Relaxed structures from a DFT study of the reaction H* + H* → H2(g) (recombinative desorption) at facing atoms of two dimer rows (Si-H and Ge-H) on H-covered Si(001)-2×1

They can include metastable forms and reference structures, such as a clean host or a free molecule. Learned potentials proposed many of the starting structures, and made any amorphous part.

A slab (GeH48Si111), relaxed in r2SCAN+rVV10 with the first 64 atoms held:
160
Lattice="15.3748 0 0 0 15.3748 0 0 0 22.5" pbc="T T F"
H 1.922 0.789 6
H 5.766 0.789 6
H 9.609 0.789 6
H 13.453 0.789 6
H 1.922 3.055 6
H 5.766 3.055 6
H 9.609 3.055 6
H 13.453 3.055 6
H 1.922 4.633 6
H 5.766 4.633 6
H 9.609 4.633 6
H 13.453 4.633 6
H 1.922 6.899 6
H 5.766 6.899 6
H 9.609 6.899 6
H 13.453 6.899 6
H 1.922 8.476 6
H 5.766 8.476 6
H 9.609 8.476 6
H 13.453 8.476 6
H 1.922 10.742 6
H 5.766 10.742 6
H 9.609 10.742 6
H 13.453 10.742 6
H 1.922 12.32 6
H 5.766 12.32 6
H 9.609 12.32 6
H 13.453 12.32 6
H 1.922 14.586 6
H 5.766 14.586 6
H 9.609 14.586 6
H 13.453 14.586 6
Si 1.922 1.922 6.968
Si 5.766 1.922 6.968
Si 9.609 1.922 6.968
Si 13.453 1.922 6.968
Si 1.922 5.766 6.968
Si 5.766 5.766 6.968
Si 9.609 5.766 6.968
Si 13.453 5.766 6.968
Si 1.922 9.609 6.968
Si 5.766 9.609 6.968
Si 9.609 9.609 6.968
Si 13.453 9.609 6.968
Si 1.922 13.453 6.968
Si 5.766 13.453 6.968
Si 9.609 13.453 6.968
Si 13.453 13.453 6.968
Si 0 1.922 8.327
Si 3.844 1.922 8.327
Si 7.687 1.922 8.327
Si 11.531 1.922 8.327
Si 0 5.766 8.327
Si 3.844 5.766 8.327
Si 7.687 5.766 8.327
Si 11.531 5.766 8.327
Si 0 9.609 8.327
Si 3.844 9.609 8.327
Si 7.687 9.609 8.327
Si 11.531 9.609 8.327
Si 0 13.453 8.327
Si 3.844 13.453 8.327
Si 7.687 13.453 8.327
Si 11.531 13.453 8.327
Si 3.877 0 9.684
Si 7.655 0 9.684
Si 11.564 0 9.684
Si 15.341 0 9.683
Si 3.876 3.844 9.684
Si 7.655 3.843 9.683
Si 11.563 3.843 9.683
Si 15.341 3.843 9.683
Si 3.877 7.687 9.685
Si 7.654 7.687 9.685
Si 11.565 7.687 9.684
Si 15.344 7.687 9.686
Si 3.876 11.531 9.685
Si 7.655 11.531 9.683
Si 11.563 11.531 9.683
Si 15.341 11.531 9.683
Si 1.921 0 10.957
Si 9.609 0 10.958
Si 1.92 3.844 10.959
Si 9.609 3.843 10.958
Si 1.924 7.687 10.962
Si 9.61 7.687 10.958
Si 1.92 11.531 10.959
Si 9.609 11.531 10.958
Si 5.766 0 11.125
Si 13.453 0 11.125
Si 5.766 3.842 11.124
Si 13.452 3.843 11.124
Si 5.765 7.687 11.128
Si 13.454 7.687 11.126
Si 5.766 11.532 11.124
Si 13.452 11.532 11.124
Si 1.921 1.921 12.273
Si 9.609 1.922 12.274
Si 1.923 5.764 12.277
Si 9.61 5.765 12.273
Si 1.923 9.61 12.277
Si 9.61 9.609 12.274
Si 1.921 13.454 12.273
Si 9.609 13.453 12.274
Si 5.766 1.921 12.527
Si 13.453 1.922 12.527
Si 5.768 5.763 12.527
Si 13.453 5.764 12.526
Si 5.768 9.612 12.527
Si 13.453 9.611 12.526
Si 5.766 13.454 12.527
Si 13.453 13.453 12.527
Si 0.109 1.921 13.766
Si 3.734 1.917 13.765
Si 7.797 1.922 13.768
Si 11.422 1.922 13.767
Si 3.738 5.744 13.764
Si 0.107 5.763 13.769
Si 7.798 5.765 13.767
Si 11.422 5.765 13.767
Si 0.107 9.612 13.769
Si 3.738 9.631 13.764
Si 7.798 9.61 13.768
Si 11.422 9.61 13.767
Si 0.109 13.453 13.767
Si 3.734 13.458 13.765
Si 7.797 13.453 13.767
Si 11.422 13.453 13.767
Si 0.717 0 14.986
Si 3.125 0 14.986
Si 8.405 0 14.987
Si 10.814 0 14.987
Si 0.719 3.841 14.988
Si 3.127 3.832 14.988
Si 8.406 3.843 14.987
Si 10.814 3.844 14.987
Si 0.684 7.687 14.993
Ge 3.13 7.687 15.023
Si 8.406 7.687 14.986
Si 10.815 7.687 14.986
Si 0.719 11.534 14.989
Si 3.128 11.543 14.988
Si 8.406 11.532 14.987
Si 10.814 11.531 14.987
H 0.181 0 16.38
H 3.662 0.001 16.379
H 7.87 -0.001 16.381
H 11.349 0 16.381
H 0.182 3.839 16.382
H 3.665 3.835 16.381
H 7.871 3.843 16.381
H 11.35 3.844 16.38
H 0.139 7.687 16.383
H 7.871 7.687 16.381
H 11.35 7.687 16.379
H 0.183 11.535 16.382
H 3.665 11.541 16.381
H 7.87 11.531 16.38
H 11.349 11.531 16.38
H 3.682 7.687 16.456

A slab (GeH48Si111), relaxed in r2SCAN+rVV10 with the first 64 atoms held:
160
Lattice="15.3748 0 0 0 15.3748 0 0 0 22.5" pbc="T T F"
H 1.922 0.789 6
H 5.766 0.789 6
H 9.609 0.789 6
H 13.453 0.789 6
H 1.922 3.055 6
H 5.766 3.055 6
H 9.609 3.055 6
H 13.453 3.055 6
H 1.922 4.633 6
H 5.766 4.633 6
H 9.609 4.633 6
H 13.453 4.633 6
H 1.922 6.899 6
H 5.766 6.899 6
H 9.609 6.899 6
H 13.453 6.899 6
H 1.922 8.476 6
H 5.766 8.476 6
H 9.609 8.476 6
H 13.453 8.476 6
H 1.922 10.742 6
H 5.766 10.742 6
H 9.609 10.742 6
H 13.453 10.742 6
H 1.922 12.32 6
H 5.766 12.32 6
H 9.609 12.32 6
H 13.453 12.32 6
H 1.922 14.586 6
H 5.766 14.586 6
H 9.609 14.586 6
H 13.453 14.586 6
Si 1.922 1.922 6.968
Si 5.766 1.922 6.968
Si 9.609 1.922 6.968
Si 13.453 1.922 6.968
Si 1.922 5.766 6.968
Si 5.766 5.766 6.968
Si 9.609 5.766 6.968
Si 13.453 5.766 6.968
Si 1.922 9.609 6.968
Si 5.766 9.609 6.968
Si 9.609 9.609 6.968
Si 13.453 9.609 6.968
Si 1.922 13.453 6.968
Si 5.766 13.453 6.968
Si 9.609 13.453 6.968
Si 13.453 13.453 6.968
Si 0 1.922 8.327
Si 3.844 1.922 8.327
Si 7.687 1.922 8.327
Si 11.531 1.922 8.327
Si 0 5.766 8.327
Si 3.844 5.766 8.327
Si 7.687 5.766 8.327
Si 11.531 5.766 8.327
Si 0 9.609 8.327
Si 3.844 9.609 8.327
Si 7.687 9.609 8.327
Si 11.531 9.609 8.327
Si 0 13.453 8.327
Si 3.844 13.453 8.327
Si 7.687 13.453 8.327
Si 11.531 13.453 8.327
Si 3.877 0 9.683
Si 7.655 0 9.683
Si 11.564 0 9.684
Si 15.34 0 9.683
Si 3.875 3.844 9.685
Si 7.656 3.843 9.684
Si 11.563 3.843 9.681
Si 15.342 3.843 9.682
Si 3.876 7.687 9.685
Si 7.655 7.687 9.685
Si 11.562 7.687 9.686
Si 15.344 7.687 9.688
Si 3.875 11.53 9.685
Si 7.656 11.531 9.684
Si 11.563 11.532 9.681
Si 15.342 11.531 9.682
Si 1.921 0 10.954
Si 9.61 0 10.958
Si 1.92 3.844 10.961
Si 9.61 3.843 10.959
Si 1.925 7.687 10.965
Si 9.607 7.687 10.963
Si 1.92 11.531 10.961
Si 9.61 11.532 10.959
Si 5.767 0 11.124
Si 13.452 0 11.125
Si 5.767 3.84 11.124
Si 13.452 3.839 11.119
Si 5.765 7.687 11.127
Si 13.453 7.687 11.127
Si 5.767 11.534 11.124
Si 13.452 11.536 11.119
Si 1.921 1.92 12.272
Si 9.609 1.921 12.273
Si 1.919 5.768 12.285
Si 9.61 5.766 12.279
Si 1.919 9.606 12.284
Si 9.61 9.609 12.279
Si 1.921 13.455 12.272
Si 9.61 13.454 12.273
Si 5.766 1.92 12.527
Si 13.452 1.922 12.526
Si 5.768 5.763 12.524
Si 13.45 5.757 12.519
Si 5.768 9.611 12.524
Si 13.45 9.618 12.519
Si 5.767 13.455 12.527
Si 13.452 13.453 12.526
Si 0.109 1.92 13.765
Si 3.734 1.914 13.763
Si 7.798 1.921 13.767
Si 11.422 1.921 13.767
Si 3.745 5.739 13.767
Si 0.097 5.757 13.768
Si 7.79 5.759 13.771
Si 11.428 5.759 13.766
Si 0.097 9.618 13.768
Si 3.745 9.635 13.767
Si 7.79 9.616 13.771
Si 11.428 9.615 13.766
Si 0.109 13.454 13.765
Si 3.734 13.46 13.763
Si 7.798 13.454 13.767
Si 11.422 13.453 13.767
Si 8.438 7.687 14.932
Si 0.716 0 14.986
Si 3.124 0 14.987
Si 8.406 0 14.987
Si 10.814 0 14.986
Si 0.718 3.839 14.988
Si 3.126 3.828 14.987
Si 8.406 3.839 14.99
Si 10.814 3.841 14.988
Si 0.653 7.687 14.987
Ge 3.104 7.687 15.003
Si 10.833 7.687 14.978
Si 0.718 11.536 14.988
Si 3.127 11.547 14.987
Si 8.406 11.535 14.99
Si 10.814 11.533 14.988
H 0.18 0 16.38
H 3.662 0 16.379
H 7.87 0 16.381
H 11.35 0 16.38
H 0.183 3.835 16.382
H 3.663 3.829 16.38
H 7.87 3.839 16.384
H 11.35 3.841 16.382
H 0.11 7.687 16.376
H 11.359 7.688 16.375
H 0.183 11.538 16.382
H 3.664 11.546 16.38
H 7.87 11.535 16.384
H 11.35 11.534 16.382
H 5.42 7.736 16.987
H 6.167 7.731 16.953

A slab (GeH46Si111), relaxed in r2SCAN+rVV10 with the first 64 atoms held:
158
Lattice="15.3748 0 0 0 15.3748 0 0 0 22.5" pbc="T T F"
H 1.922 0.789 6
H 5.766 0.789 6
H 9.609 0.789 6
H 13.453 0.789 6
H 1.922 3.055 6
H 5.766 3.055 6
H 9.609 3.055 6
H 13.453 3.055 6
H 1.922 4.633 6
H 5.766 4.633 6
H 9.609 4.633 6
H 13.453 4.633 6
H 1.922 6.899 6
H 5.766 6.899 6
H 9.609 6.899 6
H 13.453 6.899 6
H 1.922 8.476 6
H 5.766 8.476 6
H 9.609 8.476 6
H 13.453 8.476 6
H 1.922 10.742 6
H 5.766 10.742 6
H 9.609 10.742 6
H 13.453 10.742 6
H 1.922 12.32 6
H 5.766 12.32 6
H 9.609 12.32 6
H 13.453 12.32 6
H 1.922 14.586 6
H 5.766 14.586 6
H 9.609 14.586 6
H 13.453 14.586 6
Si 1.922 1.922 6.968
Si 5.766 1.922 6.968
Si 9.609 1.922 6.968
Si 13.453 1.922 6.968
Si 1.922 5.766 6.968
Si 5.766 5.766 6.968
Si 9.609 5.766 6.968
Si 13.453 5.766 6.968
Si 1.922 9.609 6.968
Si 5.766 9.609 6.968
Si 9.609 9.609 6.968
Si 13.453 9.609 6.968
Si 1.922 13.453 6.968
Si 5.766 13.453 6.968
Si 9.609 13.453 6.968
Si 13.453 13.453 6.968
Si 0 1.922 8.327
Si 3.844 1.922 8.327
Si 7.687 1.922 8.327
Si 11.531 1.922 8.327
Si 0 5.766 8.327
Si 3.844 5.766 8.327
Si 7.687 5.766 8.327
Si 11.531 5.766 8.327
Si 0 9.609 8.327
Si 3.844 9.609 8.327
Si 7.687 9.609 8.327
Si 11.531 9.609 8.327
Si 0 13.453 8.327
Si 3.844 13.453 8.327
Si 7.687 13.453 8.327
Si 11.531 13.453 8.327
Si 3.877 0 9.683
Si 7.655 0 9.683
Si 11.564 0 9.683
Si 15.341 0 9.683
Si 3.874 3.844 9.685
Si 7.656 3.843 9.683
Si 11.564 3.843 9.682
Si 15.342 3.844 9.683
Si 3.876 7.687 9.685
Si 7.655 7.687 9.685
Si 11.563 7.687 9.686
Si 15.344 7.687 9.687
Si 3.874 11.531 9.685
Si 7.656 11.532 9.683
Si 11.564 11.531 9.682
Si 15.342 11.531 9.683
Si 1.921 0 10.955
Si 9.61 0 10.956
Si 1.92 3.845 10.962
Si 9.61 3.842 10.958
Si 1.925 7.687 10.965
Si 9.607 7.687 10.962
Si 1.92 11.53 10.962
Si 9.61 11.533 10.958
Si 5.766 0 11.123
Si 13.453 0 11.125
Si 5.767 3.839 11.122
Si 13.452 3.841 11.121
Si 5.765 7.687 11.126
Si 13.454 7.687 11.128
Si 5.767 11.536 11.122
Si 13.452 11.534 11.121
Si 1.921 1.92 12.272
Si 9.61 1.92 12.273
Si 1.919 5.769 12.285
Si 9.612 5.766 12.278
Si 1.919 9.606 12.285
Si 9.612 9.609 12.278
Si 1.921 13.455 12.272
Si 9.61 13.454 12.273
Si 5.766 1.92 12.526
Si 13.453 1.922 12.526
Si 5.767 5.761 12.521
Si 13.452 5.759 12.523
Si 5.767 9.613 12.521
Si 13.452 9.616 12.523
Si 5.766 13.455 12.526
Si 13.453 13.453 12.526
Si 0.109 1.921 13.766
Si 3.734 1.914 13.763
Si 7.797 1.919 13.765
Si 11.422 1.921 13.766
Si 3.746 5.739 13.766
Si 0.1 5.76 13.772
Si 7.789 5.756 13.767
Si 11.427 5.76 13.768
Si 0.1 9.615 13.772
Si 3.747 9.636 13.766
Si 7.79 9.619 13.767
Si 11.427 9.615 13.768
Si 0.109 13.454 13.766
Si 3.734 13.461 13.763
Si 7.797 13.455 13.765
Si 11.422 13.454 13.766
Si 8.428 7.687 14.927
Si 0.717 0 14.986
Si 3.125 0 14.986
Si 8.406 0 14.987
Si 10.814 0 14.987
Si 0.719 3.839 14.989
Si 3.127 3.828 14.987
Si 8.406 3.837 14.988
Si 10.814 3.841 14.988
Si 0.666 7.687 14.993
Ge 3.119 7.687 15.006
Si 10.825 7.687 14.982
Si 0.719 11.536 14.989
Si 3.128 11.547 14.987
Si 8.406 11.537 14.988
Si 10.814 11.534 14.988
H 0.181 0 16.38
H 3.663 0 16.379
H 7.87 0 16.38
H 11.35 0 16.38
H 0.185 3.835 16.383
H 3.665 3.83 16.38
H 7.869 3.838 16.381
H 11.348 3.841 16.382
H 0.124 7.687 16.383
H 11.353 7.688 16.378
H 0.185 11.539 16.383
H 3.666 11.546 16.38
H 7.869 11.536 16.381
H 11.348 11.535 16.382
